Relaxed surfaces of ErRh3Be2 (Imma)

Miller indices refer to the conventional cell with roughly a = 6.6 Å, b = 9.4 Å, c = 5.4 Å. A slab's termination, or an adsorbate's site, needn't be the most stable one. Unless it was free, the lattice is the bulk crystal's, which may come from another functional.

A (010) slab (12 Be, 6 Er and 18 Rh atoms), relaxed in PBEsol with the first 12 atoms held:
36
Lattice="5.3122 0 0 0 6.6443 0 0 0 27.6704" pbc="T T F"
Be 4.23 0 12.29
Be 3.739 3.322 12.29
Rh 2.656 1.492 13.055
Rh 0 1.83 13.055
Rh 0 4.814 13.055
Rh 2.656 5.152 13.055
Be 1.082 0 13.819
Be 1.574 3.322 13.819
Er 3.865 0 15.38
Rh 1.328 1.661 15.38
Er 4.104 3.322 15.38
Rh 1.328 4.983 15.38
Be 0.943 0 7.885
Be 1.713 3.322 7.885
Rh 2.66 1.409 8.433
Rh 5.308 1.913 8.433
Rh 5.308 4.731 8.433
Rh 2.66 5.235 8.433
Be 4.345 0 9.192
Be 3.623 3.322 9.192
Rh 3.984 1.661 10.731
Rh 3.984 4.983 10.731
Er 1.488 0 10.756
Er 1.169 3.322 10.756
Be 1.264 0 16.868
Be 1.392 3.322 16.868
Rh 2.678 1.628 17.724
Rh 5.29 1.694 17.724
Rh 2.678 5.016 17.724
Rh 5.29 4.95 17.724
Be 4.029 0 18.626
Be 3.939 3.322 18.626
Er 1.362 0 19.64
Er 1.294 3.322 19.64
Rh 3.984 1.661 20.127
Rh 3.984 4.983 20.127

A (011) slab (12 Be, 6 Er and 18 Rh atoms), relaxed in PBEsol with the first 12 atoms held:
36
Lattice="6.3022 0 0 -2.7998 5.6462 0 0 0 27.9033" pbc="T T F"
Be -2.692 5.579 12.253
Be 1.652 2.885 12.679
Rh 2.032 0.694 13.24
Rh -0.333 1.962 13.24
Rh 3.783 3.517 13.24
Rh 1.597 5.073 13.24
Be -0.388 4.15 13.801
Be 3.956 1.456 14.228
Er -2.713 5.592 15.443
Rh -1.274 2.944 15.547
Rh 0.299 5.48 15.547
Er 1.738 2.832 15.651
Be -0.33 4.114 8.036
Be 3.578 1.69 8.194
Rh 1.707 0.576 8.562
Rh 3.745 3.86 8.562
Rh -0.565 2.049 8.823
Rh 1.416 5.242 8.823
Be 1.629 2.899 8.938
Be 6.238 0.04 9.853
Rh 1.017 1.598 10.927
Rh 2.522 4.025 10.927
Er -0.491 4.214 10.855
Er 3.95 1.459 11.093
Be 4.145 1.338 16.893
Be -0.625 4.297 17.164
Rh 2.091 0.807 17.87
Rh -0.182 2.162 17.893
Rh 3.708 3.414 17.87
Rh 1.485 4.848 17.893
Be -2.739 5.608 18.531
Be 1.754 2.821 18.965
Er 4.155 1.332 19.736
Er -0.597 4.28 19.842
Rh 0.827 1.191 20.252
Rh 2.803 4.376 20.252

A (101) slab (24 Be, 12 Er and 36 Rh atoms), relaxed in PBEsol:
72
Lattice="8.5068 0 0 0 9.3009 0 0 0 27.7273" pbc="T T F"
Rh 6.74 6.976 7.932
Be 3.773 0.899 8.536
Be 3.773 3.751 8.536
Be 8.074 5.325 8.501
Be 8.074 8.627 8.501
Rh 1.633 0.268 8.832
Rh 1.633 4.382 8.832
Rh 5.817 4.786 8.831
Rh 5.817 9.165 8.831
Er 7.498 2.325 8.93
Er 3.256 6.976 8.926
Rh 0.615 6.976 9.616
Rh 4.891 2.325 9.75
Rh 3.871 0.011 10.658
Er 1.864 2.325 10.74
Rh 3.871 4.64 10.658
Rh 8.131 4.679 10.683
Er 6.124 6.976 10.706
Rh 8.131 9.272 10.683
Be 1.734 5.369 10.825
Be 1.734 8.582 10.825
Be 5.997 0.682 10.886
Be 5.997 3.969 10.886
Rh 7.352 2.325 11.769
Rh 3.096 6.976 11.771
Be 0.244 0.785 12.685
Be 0.244 3.866 12.685
Be 4.493 5.398 12.688
Be 4.493 8.554 12.688
Er 0.117 6.976 12.836
Rh 2.352 -0.001 12.893
Rh 6.617 0.011 12.93
Er 4.353 2.325 12.881
Rh 6.617 4.64 12.93
Rh 2.352 4.651 12.893
Rh 5.639 6.976 13.85
Rh 1.422 2.325 13.877
Rh 4.71 0.001 14.834
Rh 4.71 4.65 14.834
Rh 0.445 4.661 14.797
Er 2.709 6.976 14.847
Rh 0.445 9.29 14.797
Er 6.945 2.325 14.891
Be 2.569 0.747 15.039
Be 2.569 3.903 15.039
Be 6.817 5.435 15.043
Be 6.817 8.516 15.043
Rh 3.966 2.325 15.956
Rh 8.216 6.976 15.958
Be 1.065 5.332 16.841
Be 1.065 8.619 16.841
Be 5.328 0.719 16.903
Be 5.328 3.932 16.903
Rh 7.438 0.029 17.044
Er 0.938 2.325 17.022
Rh 7.438 4.622 17.044
Er 5.198 6.976 16.987
Rh 3.191 4.661 17.069
Rh 3.191 9.29 17.069
Rh 2.171 6.976 17.977
Rh 6.447 2.325 18.112
Er 3.805 2.325 18.802
Er 8.07 6.976 18.797
Rh 1.245 0.136 18.896
Rh 1.245 4.515 18.896
Rh 5.429 4.919 18.895
Rh 5.429 9.033 18.895
Be 7.494 0.674 19.227
Be 7.494 3.976 19.227
Be 3.289 5.55 19.191
Be 3.289 8.402 19.191
Rh 0.322 2.325 19.795

A (001) slab (16 Be, 8 Er and 24 Rh atoms), relaxed in PBEsol:
48
Lattice="6.6443 0 0 0 9.3009 0 0 0 25.9043" pbc="T T F"
Rh 1.677 0.292 7.851
Rh 4.967 0.292 7.851
Be 0 5.718 8.818
Be 0 8.409 8.808
Rh 1.812 7.002 9.002
Rh 4.833 7.002 9.002
Be 3.322 8.704 9.04
Er 3.322 2.159 9.231
Be 3.322 5.339 9.155
Er 0 2.05 9.304
Rh 1.477 4.547 10.055
Rh 5.168 4.547 10.055
Rh 1.569 9.174 10.466
Rh 5.076 9.174 10.466
Be 3.322 4.003 11.315
Er 0 6.915 11.522
Rh 1.739 2.302 11.649
Rh 4.905 2.302 11.649
Be 3.322 0.648 11.655
Be 0 3.773 11.668
Er 3.322 7.023 11.655
Be 0 0.761 11.863
Rh 1.728 4.702 12.763
Rh 4.917 4.702 12.763
Rh 1.728 0.051 13.141
Rh 4.917 0.051 13.141
Be 0 5.411 14.042
Er 3.322 2.372 14.25
Be 3.322 5.299 14.249
Be 0 8.424 14.237
Rh 1.739 6.953 14.255
Rh 4.905 6.953 14.255
Er 0 2.264 14.383
Be 3.322 8.654 14.59
Rh 1.569 4.524 15.438
Rh 5.076 4.524 15.438
Rh 1.477 9.197 15.85
Rh 5.168 9.197 15.85
Er 0 6.7 16.6
Be 3.322 0.689 16.75
Er 3.322 6.809 16.674
Rh 1.812 2.352 16.903
Rh 4.833 2.352 16.903
Be 3.322 4.054 16.864
Be 0 1.068 17.086
Be 0 3.759 17.097
Rh 1.677 4.942 18.053
Rh 4.967 4.942 18.053

A (121) slab (32 Be, 16 Er and 48 Rh atoms), relaxed in PBEsol:
96
Lattice="8.5068 0 0 1.8723 12.4646 0 0 0 27.664" pbc="T T F"
Be 5.47 4.43 7.872
Rh 4.84 2.177 8.042
Rh 4.113 11.293 8.159
Be 6.012 12.38 8.342
Rh 7.487 5.404 8.459
Rh 8.414 12.187 8.545
Rh 3.533 5.35 8.613
Be 1.301 5.97 8.641
Er 7.617 2.532 8.688
Er 8.703 8.876 8.696
Be 2.299 12.361 8.813
Rh 2.246 1.308 9.229
Rh 2.798 7.703 9.222
Be 3.34 3.277 9.3
Be 4.203 9.547 9.389
Rh 6.26 10.518 9.75
Rh 1.224 4.054 9.803
Rh 2.035 10.361 9.834
Rh 5.382 4.13 10.06
Er 6.022 7.14 10.106
Be 8.424 11.058 10.412
Er 5.171 1.207 10.498
Be 7.612 4.702 10.49
Rh 8.916 6.528 10.628
Rh 8.006 0.31 10.809
Be 0.886 2.102 10.864
Be 1.68 8.374 10.975
Rh 8.052 9.021 11.38
Er 4.286 12.042 11.354
Rh 2.915 2.868 11.544
Er 3.32 5.852 11.474
Rh 3.773 8.945 11.463
Rh 7.23 2.789 11.591
Be 5.918 9.621 11.802
Be 5.059 3.461 12.181
Rh 6.402 5.225 12.312
Rh 7.263 11.397 12.316
Be 7.722 7.047 12.511
Be 6.866 0.77 12.748
Rh 0.49 1.483 12.987
Rh 1.282 7.617 13.033
Rh 5.605 7.671 12.98
Er 1.751 10.673 12.994
Er 0.824 4.5 13.072
Rh 4.669 1.457 13.175
Be 2.568 1.96 13.597
Be 3.469 8.137 13.603
Rh 4.755 10.046 13.716
Rh 3.752 3.835 13.948
Be 5.038 5.743 14.061
Be 5.939 11.921 14.067
Rh 3.838 12.424 14.489
Rh 7.225 6.264 14.631
Er 7.682 9.38 14.592
Er 6.755 3.207 14.67
Rh 2.902 6.209 14.684
Rh 8.017 12.397 14.677
Be 8.276 0.646 14.916
Be 9.292 6.834 15.153
Rh 1.243 2.483 15.348
Rh 2.105 8.655 15.352
Be 3.447 10.42 15.483
Be 2.588 4.259 15.862
Rh 5.592 11.013 16.12
Rh 9.784 11.092 16.073
Rh 4.734 4.936 16.201
Er 5.187 8.028 16.19
Er 4.221 1.839 16.31
Rh 8.962 4.859 16.284
Be 6.827 5.506 16.689
Be 7.621 11.778 16.8
Rh 7.135 1.106 16.855
Rh 8.098 7.353 17.036
Er 1.464 0.209 17.166
Be 9.402 9.178 17.174
Be 8.59 2.822 17.252
Er 2.484 6.741 17.558
Rh 3.125 9.75 17.604
Rh 6.472 3.519 17.83
Rh 2.246 3.363 17.914
Rh 7.283 9.827 17.861
Be 4.303 4.334 18.275
Rh 4.389 0.108 18.435
Rh 5.709 6.178 18.442
Be 5.167 10.603 18.364
Be 6.208 1.52 18.851
Er 8.311 5.004 18.968
Be 7.206 7.911 19.023
Er 9.397 11.348 18.976
Rh 8.6 1.694 19.119
Rh 4.974 8.531 19.051
Rh 9.526 8.477 19.205
Be 2.495 1.5 19.322
Rh 4.394 2.587 19.505
Rh 3.667 11.703 19.622
Be 3.037 9.451 19.792

A (112) slab (20 Be, 10 Er and 30 Rh atoms), relaxed in PBEsol with the first 24 atoms held:
60
Lattice="6.3022 0 0 2.9414 10.9251 0 0 0 26.7833" pbc="T T F"
Be 3.395 5.736 11.24
Rh 3.222 8.022 11.216
Be 3.049 10.308 11.191
Er 5.828 3.854 11.705
Rh 2.538 3.708 11.751
Rh 7.338 9.431 11.873
Be 5.353 8.358 11.992
Rh 4.973 10.581 12.408
Be 1.652 1.878 12.824
Rh 5.969 0.805 12.943
Er 7.479 6.382 13.111
Rh 4.467 6.528 13.065
Rh 3.783 2.215 13.6
Be 3.61 4.501 13.575
Be 6.897 10.854 13.624
Rh 6.04 8.827 14.135
Er 3.029 8.972 14.088
Rh 1.597 3.625 14.256
Be 5.914 2.552 14.375
Rh 5.534 4.774 14.792
Be 5.154 6.996 15.208
Rh 3.169 5.923 15.327
Rh 5.028 0.721 15.448
Er 1.738 0.575 15.495
Rh 4.536 0.583 7.795
Be 3.953 2.677 8.167
Rh 2.175 1.299 8.416
Rh 6.646 7.412 8.358
Er 3.211 6.884 8.649
Be 5.935 5.168 8.714
Rh 6.106 2.848 8.834
Be 6.368 0.545 8.918
Rh 8.275 9.546 9.317
Be 1.995 3.27 9.411
Rh 3.985 4.35 9.543
Er 5.271 9.588 9.535
Rh 7.716 5.405 10.036
Be 7.397 7.694 10.414
Rh 5.408 6.61 10.546
Er 4.04 1.269 10.673
Rh 1.005 1.44 10.728
Be 7.512 4.991 16.036
Rh 7.276 7.282 16.033
Be 7.058 9.633 15.952
Er 3.599 3.19 16.349
Rh 6.581 3.016 16.515
Rh 5.052 8.72 16.654
Be 3.078 7.639 16.79
Rh 2.717 9.941 17.199
Er 5.293 5.723 17.636
Rh 3.479 0.121 17.679
Be 5.396 1.211 17.707
Rh 2.261 5.682 17.922
Rh 1.247 1.421 18.336
Be 1.415 3.672 18.397
Be 4.529 10.049 18.493
Er 7.233 8.501 18.553
Rh 5.211 3.146 18.762
Rh 3.765 7.848 18.835
Be 3.293 2.033 18.875

A (031) slab (16 Be, 8 Er and 24 Rh atoms), relaxed in PBEsol with the first 20 atoms held:
48
Lattice="6.6443 0 0 -3.3221 9.226 0 0 0 25.9906" pbc="T T F"
Be 0 5.138 11.523
Be 3.322 8.202 11.542
Er 0 2.166 11.596
Er 3.322 2.372 11.717
Rh -1.492 6.882 11.656
Rh 1.492 6.882 11.656
Be 3.322 5.562 11.771
Be 0 8.626 11.79
Rh 1.661 4.563 12.995
Rh 4.983 4.563 12.995
Rh -1.83 9.176 12.995
Rh 1.83 9.176 12.995
Be 3.322 0.5 14.201
Be 0 3.564 14.22
Rh 1.83 2.244 14.334
Rh 4.814 2.244 14.334
Er 0 6.754 14.274
Be 0 0.924 14.449
Er 3.322 6.96 14.394
Be 3.322 3.988 14.467
Rh -1.54 4.981 7.788
Rh 1.54 4.981 7.788
Be 3.322 3.811 8.618
Be 0 0.744 8.996
Rh 1.551 2.37 8.978
Rh 5.093 2.37 8.978
Be 3.322 1.005 9.094
Be 0 4.062 9.1
Er 3.322 6.695 9.183
Er 0 6.9 9.264
Rh -1.647 9.203 10.225
Rh 1.647 9.203 10.225
Rh 1.824 4.543 10.373
Rh 4.82 4.543 10.373
Rh -1.663 9.115 15.619
Rh 1.663 9.115 15.619
Rh -1.493 4.544 15.767
Rh 1.493 4.544 15.767
Er 3.322 2.057 16.706
Er 0 2.216 16.822
Be 3.322 5.253 16.782
Be 0 5.659 17.033
Rh -1.833 6.92 17.006
Rh 1.833 6.92 17.006
Be 0 8.321 17.121
Be 3.322 8.656 17.204
Rh 1.766 0.316 18.22
Rh 4.878 0.316 18.22
